Relaxed structures from a DFT study of an O vacancy near the interface of amorphous Al2O3 on amorphous InGa3Zn2O8

They can include metastable forms and reference structures, such as a clean host or a free molecule. Learned potentials proposed many of the starting structures, and made any amorphous part.

A periodic cell (Al104Ga60In20O315Zn40, charge +1, net moment 1 μB), relaxed in HSE06:
539
Lattice="11 11 0 -11 11 0 0 0 25.3497" pbc="T T T"
Ga -2.628 3.947 0.217
O -3.137 9.365 0.214
O 7.867 9.361 0.224
Ga -2.633 14.938 0.229
O 0.274 9.901 0.275
O 0.279 20.899 0.274
In 2.528 3.894 0.396
In 2.535 14.899 0.403
O -5.397 7.194 0.678
O 5.606 7.184 0.7
Zn -3.48 11.302 0.699
Zn 7.547 11.308 0.708
Zn -7.412 11.684 0.669
Zn 3.587 11.685 0.682
Ga -1.421 9.085 0.922
Ga -5.462 16.234 0.947
Ga 5.543 16.243 0.943
Ga -1.417 20.084 0.927
Ga 3.438 7.328 0.978
Ga 3.447 18.337 0.978
O -2.056 5.5 1.139
O 3.682 5.46 1.117
O -2.057 16.492 1.148
O 3.687 16.468 1.117
In -0.025 6.192 1.233
O 1.511 7.715 1.171
O -5.214 14.184 1.195
O 5.793 14.189 1.195
In -0.024 17.193 1.245
O 1.517 18.716 1.174
O -2.021 2.865 1.591
O -2.021 13.86 1.602
O 0.337 0.997 1.73
Zn -0.071 2.884 1.65
O -7.718 10.124 1.742
O 3.272 10.126 1.749
O 0.337 11.994 1.734
O -8.032 13.307 1.669
O 2.967 13.31 1.676
Zn -0.071 13.881 1.661
Zn -9.561 9.693 1.885
Zn 1.432 9.685 1.887
O -2.029 10.54 2.143
O 8.976 10.543 2.14
O -4.727 11.356 2.198
O 6.28 11.36 2.192
O 0.73 4.487 2.344
O -1.129 7.801 2.323
O 0.731 15.486 2.348
O -1.129 18.801 2.329
Ga -4.958 13.102 2.617
Ga 6.042 13.104 2.615
O -7.066 7.82 2.748
O 3.925 7.816 2.744
O -5.016 5.525 2.778
Zn -2.702 6.422 2.762
O -5.016 16.516 2.781
Zn -2.701 17.417 2.773
O -3.76 8.008 3.095
O 7.239 8.007 3.092
Ga -0.718 11.387 3.127
Ga 10.285 11.392 3.127
Zn -2.319 3.68 3.27
Ga -5.39 7.297 3.33
Ga 5.606 7.293 3.31
Zn -2.322 14.678 3.28
Ga -7.15 9.89 3.453
Ga 3.84 9.893 3.458
In -3.718 10.012 3.476
In 7.279 10.011 3.469
Ga -8.178 13.03 3.453
Ga 2.819 13.029 3.46
O 0.365 9.842 3.588
O 0.37 20.848 3.585
O 0.941 6.739 3.891
O -3.724 13.451 3.941
O 7.276 13.459 3.937
O -6.351 13.553 3.857
O 4.647 13.553 3.855
Zn -6.234 15.587 3.903
Zn 4.766 15.59 3.899
O 0.94 17.741 3.891
Ga -0.302 8.086 3.962
Ga -0.296 19.094 3.962
Ga 1.253 4.831 4.077
O -8.129 11.37 4.134
O 2.858 11.37 4.144
Ga 1.252 15.832 4.079
O -1.003 1.839 4.278
O -2.313 5.247 4.298
Zn 2.796 7.145 4.285
O -1.002 12.83 4.285
O -2.315 16.243 4.312
Zn 2.796 18.145 4.282
O -5.586 9.754 4.393
O 5.411 9.765 4.384
O 1.756 2.966 4.573
O 1.75 13.965 4.579
O 3.096 5.22 4.668
O 3.094 16.219 4.662
O 8.606 10.682 4.95
O -8.053 8.925 5.006
O 2.948 8.926 5.006
O -2.396 10.674 4.966
O 5.129 7.225 5.137
Zn 1.585 10.34 5.111
Zn -9.405 10.353 5.105
O -5.872 7.218 5.151
Ga -2.702 12.52 5.213
Ga 8.296 12.526 5.205
O -0.979 8.03 5.637
Ga -5.532 13.465 5.564
Ga 5.467 13.469 5.561
O -5.104 15.268 5.622
O 5.893 15.273 5.617
O -0.977 19.035 5.635
O 0.515 4.705 5.82
O 0.512 15.706 5.821
Zn -0.304 2.912 5.855
Zn -0.305 13.913 5.858
Ga -6.406 8.847 5.963
Ga 4.605 8.855 5.952
O -4.368 12.17 6.121
O 6.633 12.177 6.119
In -3.202 4.984 6.195
In -3.203 15.98 6.213
Zn 4.797 5.869 6.405
Zn 4.793 16.864 6.423
O -2.256 2.864 6.492
In 2.429 3.871 6.517
O -2.248 13.853 6.504
In 2.428 14.875 6.513
Zn -0.266 6.341 6.587
Zn -0.266 17.346 6.581
In -1.898 9.576 6.716
In 9.097 9.585 6.699
O 0.573 10.303 6.703
O -6.963 13.451 6.743
O 4.034 13.457 6.736
O 0.582 21.315 6.69
O -6.478 10.439 6.986
O 4.524 10.445 6.975
O -3.917 9.181 7.241
O 7.075 9.189 7.216
O 0.947 2.477 7.44
Ga -4.709 10.821 7.365
Ga 6.29 10.831 7.37
O -1.832 5.729 7.466
O 1.311 7.07 7.482
O 0.948 13.483 7.456
O -1.823 16.732 7.474
O 1.307 18.076 7.479
O -4.701 17.026 7.65
O 3.624 5.095 7.735
O -4.706 6.008 7.666
Zn 1.499 11.614 7.749
O 3.604 16.095 7.74
O -6.792 8.042 7.773
O 4.208 8.051 7.763
Ga 0.843 8.761 7.787
Zn -9.494 11.614 7.76
Ga 0.854 19.773 7.766
O -2.148 11.261 8.116
O 8.84 11.268 8.088
Ga 4.423 12.931 8.446
O -0.897 8.847 8.48
Ga -6.563 12.924 8.451
In -2.969 13.212 8.486
In 8.019 13.224 8.468
O -0.887 19.877 8.466
Ga 3.851 9.787 8.646
Zn 2.867 6.714 8.685
Ga -7.147 9.778 8.66
O -4.886 12.156 8.7
O 6.105 12.174 8.697
Zn 2.851 17.704 8.699
In -4.835 7.822 8.778
In 6.161 7.842 8.754
O -8.968 9.53 8.907
O 2.034 9.519 8.915
O -7.859 11.745 8.893
O 3.133 11.739 8.871
Ga -5.569 15.84 8.929
O -3.891 14.99 9.027
Ga 5.431 15.835 8.956
O -3.898 3.989 9.087
Ga 0.344 2.745 9.204
Zn -2.239 5.132 9.233
Ga 0.357 13.735 9.22
Zn -2.226 16.113 9.23
O -1.377 3.216 9.521
O -5.543 9.684 9.637
O 5.457 9.71 9.62
O -1.359 14.224 9.559
O 0.242 0.886 9.703
O 0.239 11.883 9.731
O -6.516 14.303 9.658
O 4.458 14.304 9.656
O 1.587 3.959 9.815
Ga -1.422 10.959 9.824
Ga 9.583 10.952 9.787
Ga -1.515 7.915 9.927
O 1.569 14.951 9.888
Ga -1.497 18.933 9.901
O -6.154 6.3 9.976
O 4.859 6.3 9.964
O -3.234 7.319 9.984
O -3.233 18.402 9.958
Zn 1.918 11.037 10.347
O -0.95 6.239 10.377
Zn -9.092 11.058 10.361
O -0.985 17.249 10.393
Zn -4.708 11.224 10.549
O 2.103 6.938 10.628
Zn 6.273 11.25 10.561
O -2.796 12.032 10.6
O 8.201 12.006 10.576
O 2.068 17.909 10.628
Ga 3.054 3.351 10.803
Ga 3.061 14.347 10.845
O -1.221 9.481 11.005
O -1.205 20.487 10.991
In 0.744 5.421 11.161
In 0.692 16.41 11.203
O -8.056 9.802 11.344
O 2.971 9.806 11.351
O 2.42 12.737 11.513
O -8.563 12.768 11.54
In -1.876 2.593 11.661
In -1.858 13.636 11.692
Zn -3.157 17.399 11.681
Zn -3.16 6.309 11.751
Ga 4.416 6.361 11.755
Ga 4.444 17.359 11.776
Ga 2.192 8.289 11.91
Ga 2.186 19.269 11.888
O -0.037 3.548 11.983
O 3.454 4.698 12.014
O -2.869 15.507 12.048
O -5.685 11.962 12.06
O 5.312 12.029 12.079
O -0.05 14.569 12.13
O 3.567 15.659 12.056
O -2.805 4.449 12.167
O -4.922 6.903 12.434
O 6.064 6.89 12.421
Zn -7.336 11.128 12.533
Zn 3.66 11.167 12.528
O -0.693 1.115 12.845
Ga 1.09 1.558 12.838
O -0.749 12.095 12.847
Ga 1.055 12.518 12.801
Ga -1.148 20.107 12.841
Ga -1.145 9.093 12.858
O 3.487 7.459 12.986
O -2.5 7.84 12.981
O 0.625 8.317 13.006
O 3.493 18.468 12.979
O -2.511 18.852 12.978
O 0.625 19.331 12.988
O 0.623 5.64 13.285
O 0.69 16.656 13.307
Ga -4.863 12.829 13.398
Ga 6.189 12.851 13.427
Ga 6.721 8.249 13.53
O 1.947 11.044 13.524
O -9.016 11.087 13.55
O -5.226 14.644 13.527
Ga -4.253 8.24 13.555
O 8.031 13.105 13.628
O -3.03 13.299 13.634
Al -3.521 15.137 13.604
Al 0.055 4.052 13.696
O 5.994 14.657 13.722
Zn 3.911 4.126 13.761
O -4.41 10.039 13.8
O 6.556 10.035 13.792
Zn 4.127 15.135 13.786
Al -3.174 4.081 13.854
Al 0.254 15.06 13.875
O 1.476 13.787 14.01
O 1.316 2.877 14.075
Al 0.704 7.045 14.28
Al 0.733 18.084 14.276
O -1.266 10.024 14.448
O 9.722 10.033 14.425
O -1.449 4.025 14.608
Ga -1.548 11.937 14.586
Ga 9.454 11.954 14.586
O -3.483 16.524 14.721
O -3.488 5.602 14.814
Al -7.232 7.516 14.819
Al 3.739 7.481 14.822
O 4.205 5.691 15.021
O 4.22 16.713 15.03
O -5.21 7.619 15.11
O 5.801 7.58 15.087
O -7.587 9.31 15.107
O 3.393 9.283 15.097
O -5.477 12.361 15.116
O 5.532 12.358 15.142
Al -8.953 10.483 15.179
Al 2.037 10.464 15.158
O 2.093 6.784 15.276
O -0.655 7.278 15.34
Al -4.514 10.841 15.331
Al 6.498 10.84 15.33
O 2.116 17.83 15.283
O -0.654 18.295 15.3
O 3.294 3.433 15.538
Al -5.103 5.8 15.645
O 3.322 14.451 15.559
Al -5.119 16.769 15.607
Al -2.223 17.506 15.657
Al -2.219 6.498 15.759
O -0.445 12.995 15.771
Al 1.582 13.534 15.798
O 0.819 15.299 15.803
O -0.431 1.911 15.89
Al 1.468 2.52 15.859
Al 2.549 5.134 15.916
Al -1.006 8.988 15.947
O -2.919 11.414 15.886
O 8.093 11.37 15.915
Al 2.574 16.166 15.866
Al -1.022 20.003 15.921
O 0.703 20.657 16.041
O 0.869 4.284 16.125
O -2.693 8.232 16.111
O 0.712 9.659 16.054
O -8.673 11.977 16.056
O 2.328 11.954 16.055
O -2.707 19.212 16.058
Al -6.195 13.692 16.169
Al 4.844 13.707 16.19
Al -1.113 3.578 16.404
O -5.103 15.092 16.418
O -5.222 9.803 16.536
O 5.779 9.783 16.514
Al -1.078 14.541 16.495
O 5.858 15.141 16.509
Al 6.629 8.195 16.72
Al 4.115 9.341 16.733
Al -4.36 8.222 16.765
Al -6.887 9.352 16.761
O -1.913 16.141 16.765
O -1.947 5.183 16.944
O -2.837 2.873 16.955
O -6.893 7.64 17.027
O 4.124 7.63 17.01
O -2.782 13.86 16.975
O -4.203 17.332 17.12
O -4.238 6.386 17.183
Al -3.579 15.413 17.304
Al -3.607 4.42 17.372
Al -2.94 12.201 17.488
Al 8.058 12.212 17.48
O 2.709 5.311 17.646
O -8.068 10.2 17.626
O 2.966 10.193 17.634
O 2.635 16.308 17.609
O -6.595 12.943 17.668
O 4.397 12.947 17.677
O 1.628 2.534 17.819
Al 1.218 9.62 17.784
O 1.629 13.592 17.759
Al 1.186 20.621 17.778
Al -8.234 12.029 17.929
Al 2.782 12.018 17.921
O -0.698 9.121 18.121
O -0.726 20.109 18.113
O -0.608 3.464 18.229
Al 2.965 6.98 18.169
O 1.505 7.957 18.242
Al 2.939 17.98 18.159
O 1.478 18.952 18.236
Al 1.257 4.343 18.261
O -4.356 11.606 18.34
O 6.628 11.603 18.322
O -0.574 14.469 18.25
O 6.93 8.496 18.445
O -1.502 11.819 18.45
Al 1.317 15.342 18.408
O -4.064 8.534 18.492
O 9.453 11.819 18.488
Al 0.015 1.809 18.567
O 0.21 5.741 18.582
O -10.031 11.199 18.605
O 1.02 11.228 18.587
Al 0.051 12.805 18.581
O 0.212 16.711 18.608
Al -3.648 17.801 18.908
Al -1.435 5.065 18.966
Al -3.652 6.832 18.951
Al -0.147 7.437 18.964
O -3.347 15.772 19.029
Al -1.435 16.051 19.026
Al -0.154 18.429 18.96
O -3.399 4.787 19.091
O -1.908 6.872 19.093
O -1.903 17.843 19.055
Al -5.759 12.54 19.212
Al 5.238 12.541 19.219
Al -1.418 10.261 19.343
Al 9.56 10.252 19.344
Al -4.526 10.041 19.444
Al 6.477 10.04 19.367
O 4.827 9.339 19.638
O -6.214 9.361 19.612
O -7.499 11.925 19.663
O 3.499 11.92 19.671
O 3.572 6.801 19.792
O 3.555 17.79 19.777
O 1.954 4.256 20.046
O -4.947 6.437 20.103
O 6.061 6.405 20.058
O -4.923 13.905 20.126
O 6.063 13.899 20.137
O 2.004 15.249 20.102
O -2.907 10.127 20.219
O 8.058 10.054 20.204
O 0.557 1.888 20.276
O 0.607 12.908 20.269
Al -9.936 11.144 20.491
Al 1.12 11.152 20.487
Al -4.785 15.683 20.539
Al 6.243 15.692 20.53
Al -6.001 7.843 20.609
Al 5.012 7.814 20.63
O -8.82 9.736 20.59
O 2.211 9.735 20.587
O 5.817 11.447 20.618
O -5.183 11.459 20.625
O -1.124 4.708 20.686
O 0.29 7.497 20.68
Al -7.145 10.457 20.67
Al 3.893 10.451 20.681
O -1.115 15.692 20.724
O 0.28 18.476 20.682
Al 3.024 5.482 20.803
O -0.437 10.344 20.768
O -0.48 21.319 20.785
Al 3.056 16.508 20.854
Al 1.396 3.049 21.229
Al 1.427 14.035 21.281
O 4.453 4.582 21.376
O 4.471 15.589 21.398
Al 0.145 5.825 21.538
Al 1.832 8.145 21.534
O -4.638 8.664 21.496
Al -4.325 12.808 21.485
Al 6.672 12.799 21.485
Al 1.815 19.154 21.537
O 6.363 8.555 21.585
Al 0.151 16.826 21.577
O 1.906 6.252 21.922
O -7.306 8.219 21.865
O 3.697 8.217 21.877
Al -3.272 9.603 21.876
Al 7.703 9.56 21.875
O 1.909 17.267 21.946
O -3.721 4.874 22.033
O 8.345 13.341 21.975
O -2.656 13.357 21.98
O -3.734 15.882 22.031
Al -2.038 4.209 22.146
O -8.235 13.446 22.243
Al -2.058 15.212 22.17
O -9.905 11.382 22.283
O 1.123 11.403 22.277
O 2.797 13.437 22.268
O 0.514 3.995 22.392
O 0.546 15.005 22.417
O -7 10.938 22.471
O 4.02 10.927 22.482
Al -0.266 10.186 22.588
Al -0.29 21.171 22.6
O -1.798 9.069 22.706
Al -6.785 14.374 22.652
Al 4.241 14.377 22.666
O -1.817 20.051 22.719
O -1.114 6.042 22.773
O -3.794 11.118 22.835
O 7.199 11.094 22.831
O -5.292 13.444 22.837
O 5.721 13.436 22.848
O -1.124 17.032 22.795
O 0.914 8.832 23.033
Al -8.435 11.823 23.037
O 0.899 19.817 23.038
Al 2.591 11.812 23.053
Al -4.34 5.775 23.434
O -5.902 6.417 23.382
O 5.077 6.393 23.408
Al -4.353 16.775 23.444
Al -1.66 7.485 23.537
Al -6.708 7.926 23.471
Al 4.298 7.918 23.478
Al -5.533 10.824 23.499
Al 5.476 10.812 23.524
Al -2.462 12.372 23.469
Al 8.529 12.355 23.462
Al -1.674 18.477 23.559
O -1.675 3.775 23.938
O -0.959 11.486 23.862
O 10.027 11.472 23.874
O -1.671 14.764 23.947
O -3.338 7.129 24.005
O -3.344 18.111 24.037
Al 0.091 3.976 24.062
O 5.475 9.146 24.129
O -5.518 9.153 24.094
Al 0.093 14.976 24.08
O -6.89 14.475 24.41
O 4.124 14.487 24.42
O -8.031 8.035 24.629
O 2.968 8.03 24.632
O -8.845 11.56 24.691
O 2.157 11.552 24.7
O -4.299 4.601 24.826
Al 1.132 8.396 24.777
Al -5.233 13.589 24.765
Al 5.774 13.583 24.773
O -4.303 15.587 24.825
Al 1.131 19.393 24.782
O -5.822 11.857 24.897
O 5.17 11.86 24.905
O -3.416 12.907 24.867
O 7.584 12.898 24.862
O 0.971 5.153 25.013
O -0.657 7.715 24.984
Al -4.345 8.2 25.035
O 0.972 16.157 25.024
O -0.658 18.71 24.995
O 0.563 2.599 25.06
Al 6.655 8.194 25.06
O 0.571 13.599 25.071
Al 0.444 0.756 25.216
Al 0.447 11.756 25.222
